Relaxed structures from a DFT study of rock-salt MgO with 1 Be for Mg in 16 formula units; (001) film at -2% biaxial strain

They can include metastable forms, forms that only their symmetry keeps from distorting, and reference structures, such as a clean host or a free molecule. Many lattices were held, and may come from another functional. Learned potentials proposed many of the starting structures, and made any amorphous part.

A crystal, started in the rock salt structure (BeMg15O16), relaxed in PBEsol while clamped as a (001) film:
{"group": "Cm", "cell": {"a": 8.506, "b": 11.612, "c": 7.201, "beta": 125.98}, "sites": [["Be", "2a", 0.3116, 0.5, 0.0546], ["Mg", "2a", 0.0028, 0.5, 0.5076], ["Mg", "2a", 0.2485, 0, 0.9983], ["Mg", "2a", 0.4998, 0.5, 0.5029], ["Mg", "4b", 0.1205, 0.3776, 0.2436], ["Mg", "4b", 0.1277, 0.1266, 0.2513], ["Mg", "4b", 0.246, 0.2524, 0.9941], ["Mg", "4b", 0.3677, 0.3747, 0.7483], ["Mg", "4b", 0.3813, 0.1227, 0.7535], ["Mg", "4b", 0.4984, 0.2506, 0.4984], ["O", "2a", 0.2481, 0.5, 0.4986], ["O", "2a", 0.2484, 0, 0.4989], ["O", "2a", 0.4835, 0.5, 0.0036], ["O", "2a", 0.4884, 0, 0.999], ["O", "4b", 0.1185, 0.1247, 0.7467], ["O", "4b", 0.1237, 0.3743, 0.748], ["O", "4b", 0.2466, 0.2505, 0.4958], ["O", "4b", 0.3684, 0.3849, 0.2329], ["O", "4b", 0.3701, 0.1265, 0.2473], ["O", "4b", 0.4985, 0.2499, 0.999]]}

A crystal, started in the rock salt structure (BeMg15O16), relaxed in r2SCAN+rVV10 while clamped as a (001) film:
{"group": "Cm", "cell": {"a": 8.455, "b": 11.55, "c": 7.16, "beta": 125.95}, "sites": [["Be", "2a", 0.3148, 0.5, 0.0585], ["Mg", "2a", 0.0027, 0.5, 0.5076], ["Mg", "2a", 0.2482, 0, 0.9983], ["Mg", "2a", 0.5, 0.5, 0.5037], ["Mg", "4b", 0.12, 0.3776, 0.2435], ["Mg", "4b", 0.1282, 0.1268, 0.2514], ["Mg", "4b", 0.2457, 0.2523, 0.9937], ["Mg", "4b", 0.3674, 0.3746, 0.748], ["Mg", "4b", 0.3811, 0.1227, 0.7533], ["Mg", "4b", 0.4982, 0.2507, 0.4981], ["O", "2a", 0.248, 0.5, 0.4985], ["O", "2a", 0.2482, 0, 0.4986], ["O", "2a", 0.4841, 0.5, 0.0039], ["O", "2a", 0.4881, 0, 0.9989], ["O", "4b", 0.1184, 0.1247, 0.7468], ["O", "4b", 0.1229, 0.3738, 0.7468], ["O", "4b", 0.2465, 0.2506, 0.4956], ["O", "4b", 0.3689, 0.3847, 0.2336], ["O", "4b", 0.37, 0.1265, 0.2471], ["O", "4b", 0.4984, 0.2499, 0.9989]]}

A crystal, started in the rock salt structure (BeMg15O16), relaxed in LDA while clamped as a (001) film:
{"group": "Cm", "cell": {"a": 8.398, "b": 11.475, "c": 7.114, "beta": 125.99}, "sites": [["Be", "2a", 0.3061, 0.5, 0.0479], ["Mg", "2a", 0.0025, 0.5, 0.507], ["Mg", "2a", 0.2482, 0, 0.9985], ["Mg", "2a", 0.4994, 0.5, 0.5018], ["Mg", "4b", 0.121, 0.3775, 0.2439], ["Mg", "4b", 0.1269, 0.1263, 0.251], ["Mg", "4b", 0.2464, 0.2522, 0.9949], ["Mg", "4b", 0.3684, 0.3748, 0.7485], ["Mg", "4b", 0.3807, 0.1227, 0.7534], ["Mg", "4b", 0.4984, 0.2505, 0.4985], ["O", "2a", 0.2483, 0, 0.4988], ["O", "2a", 0.2484, 0.5, 0.4987], ["O", "2a", 0.4841, 0.5, 0.0029], ["O", "2a", 0.4893, 0, 0.9992], ["O", "4b", 0.119, 0.1248, 0.7469], ["O", "4b", 0.1247, 0.3752, 0.7499], ["O", "4b", 0.2469, 0.2504, 0.4963], ["O", "4b", 0.3682, 0.3846, 0.233], ["O", "4b", 0.3706, 0.1264, 0.2478], ["O", "4b", 0.4986, 0.2499, 0.9991]]}
